Relaxed surfaces of Pd (Fm-3m)

Miller indices refer to the conventional cell with roughly a = 3.9 Å. A slab's termination, or an adsorbate's site, needn't be the most stable one. Unless it was free, the lattice is the bulk crystal's, which may come from another functional.

A (111) slab (Pd7, net moment 3.1 μB), relaxed in r2SCAN:
7
Lattice="2.7665 0 0 -1.3833 2.3959 0 0 0 27.8331" pbc="T T F"
Pd 0 0 7.155
Pd 0 1.597 9.412
Pd 1.383 0.799 11.659
Pd 0 0 13.917
Pd 0 1.597 16.174
Pd 1.383 0.799 18.421
Pd 0 0 20.679

A (100) slab (Pd8, net moment 3.3 μB), relaxed in r2SCAN:
8
Lattice="2.7665 0 0 0 2.7665 0 0 0 27.9736" pbc="T T F"
Pd 0 0 7.183
Pd 1.383 1.383 9.105
Pd 0 0 11.048
Pd 1.383 1.383 13.007
Pd 0 0 14.967
Pd 1.383 1.383 16.925
Pd 0 0 18.868
Pd 1.383 1.383 20.79

A (331) slab (Pd14, net moment 6.1 μB), relaxed in r2SCAN:
14
Lattice="2.7665 0 0 1.3833 6.0295 0 0 0 25.9485" pbc="T T F"
Pd 2.767 0.045 7.263
Pd 1.383 2.246 8.037
Pd 2.767 4.405 8.896
Pd 2.767 0.627 9.86
Pd 1.383 2.871 10.73
Pd 2.767 5.072 11.633
Pd 2.767 1.271 12.515
Pd 1.383 3.489 13.433
Pd 2.767 5.717 14.315
Pd 2.767 1.889 15.219
Pd 1.383 4.133 16.088
Pd 1.383 0.355 17.053
Pd 2.767 2.514 17.912
Pd 1.383 4.716 18.686

A (211) slab (Pd14, net moment 6.1 μB), relaxed in r2SCAN:
14
Lattice="2.7665 0 0 0 6.7766 0 0 0 24.6621" pbc="T T F"
Pd 0 6.72 7.268
Pd 1.383 4.484 7.959
Pd 0 2.254 8.664
Pd 1.383 0.012 9.59
Pd 0 4.505 10.334
Pd 1.383 2.263 11.122
Pd 0 0.008 11.95
Pd 1.383 4.51 12.712
Pd 0 2.255 13.54
Pd 1.383 0.013 14.328
Pd 0 4.506 15.072
Pd 1.383 2.264 15.998
Pd 0 0.033 16.704
Pd 1.383 4.574 17.394
